Relaxed structures: InAl3C3

The amount of N in InAl3C3 was varied, by putting it in place of one C atom (5-fold site) in cells of 49, 28 and 14 atoms. In each cell the atoms and the lattice relaxed.

InAl3C3 (P-6m2), relaxed in RPBE+D3 (GPAW):
{"group": "P-6m2", "cell": {"a": 3.419, "c": 9.51}, "sites": [["Al", "1a", 0, 0, 0], ["Al", "2h", "1/3", "2/3", 0.2252], ["C", "1c", "1/3", "2/3", 0], ["C", "2i", "2/3", "1/3", 0.2778], ["In", "1f", "2/3", "1/3", 0.5]]}

N substituting for C (5-fold site) in InAl3C3 (P-6m2), 4.76% N, relaxed in LDA (VASP):
{"group": "P-6", "cell": {"a": 8.915, "c": 9.375}, "sites": [["Al", "1c", "1/3", "2/3", 0], ["Al", "2g", 0, 0, 0.2375], ["Al", "3j", 0.0462, 0.2334, 0], ["Al", "3j", 0.4779, 0.3841, 0], ["Al", "6l", 0.1438, 0.7152, 0.2261], ["Al", "6l", 0.4287, 0.1432, 0.2261], ["C", "2i", "2/3", "1/3", 0.2781], ["C", "3j", 0.1429, 0.7169, 0], ["C", "3j", 0.4255, 0.1436, 0], ["C", "6l", 0.0947, 0.4766, 0.2785], ["C", "6l", 0.2376, 0.1904, 0.2767], ["In", "1f", "2/3", "1/3", 0.5], ["In", "3k", 0.0936, 0.4781, 0.5], ["In", "3k", 0.2371, 0.1905, 0.5], ["N", "1a", 0, 0, 0]]}

N substituting for C (5-fold site) in InAl3C3 (P-6m2), 8.33% N, relaxed in LDA (VASP):
{"group": "P-6m2", "cell": {"a": 6.724, "c": 9.37}, "sites": [["Al", "1c", "1/3", "2/3", 0], ["Al", "2g", 0, 0, 0.2377], ["Al", "3j", 0.3302, 0.1651, 0], ["Al", "6n", 0.5006, 0.0011, 0.2264], ["C", "2i", "2/3", "1/3", 0.2786], ["C", "3j", 0.0001, 0.5001, 0], ["C", "6n", 0.1668, 0.3335, 0.2762], ["In", "1f", "2/3", "1/3", 0.5], ["In", "3k", 0.1676, 0.3352, 0.5], ["N", "1a", 0, 0, 0]]}

N substituting for C (5-fold site) in InAl3C3 (P-6m2), 16.7% N, relaxed in LDA (VASP):
14
Lattice="0 2.8992 1.6738 0 -2.8992 1.6738 18.6041 0 0" pbc="T T T"
Al 0 0 0
Al 9.302 0 0
N 0 -0.966 1.674
Al 2.157 -0.966 1.674
Al 7.181 -0.966 1.674
C 9.302 -0.966 1.674
Al 11.423 -0.966 1.674
Al 16.447 -0.966 1.674
C 2.436 0.966 1.674
In 4.594 0.966 1.674
C 6.686 0.966 1.674
C 11.918 0.966 1.674
In 14.01 0.966 1.674
C 16.168 0.966 1.674

N substituting for C (5-fold site) in InAl3C3 (P-6m2), 16.7% N, relaxed in RPBE+D3 (GPAW):
14
Lattice="0 2.9319 1.6927 0 -2.9319 1.6927 18.9062 0 0" pbc="T T T"
Al 0 0 0
Al 9.453 0 0
N 0 -0.977 1.693
Al 2.204 -0.977 1.693
Al 7.305 -0.977 1.693
C 9.453 -0.977 1.693
Al 11.601 -0.977 1.693
Al 16.702 -0.977 1.693
C 2.48 0.977 1.693
In 4.682 0.977 1.693
C 6.814 0.977 1.693
C 12.092 0.977 1.693
In 14.224 0.977 1.693
C 16.426 0.977 1.693

N substituting for C (5-fold site) in InAl3C3 (P-6m2), 16.7% N, relaxed in r2SCAN (VASP):
14
Lattice="0 2.9132 1.6819 0 -2.9132 1.6819 18.8551 0 0" pbc="T T T"
Al 0 0 0
Al 9.428 0 0
N 0 -0.971 1.682
Al 2.199 -0.971 1.682
Al 7.28 -0.971 1.682
C 9.428 -0.971 1.682
Al 11.575 -0.971 1.682
Al 16.656 -0.971 1.682
C 2.47 0.971 1.682
In 4.669 0.971 1.682
C 6.792 0.971 1.682
C 12.063 0.971 1.682
In 14.186 0.971 1.682
C 16.385 0.971 1.682
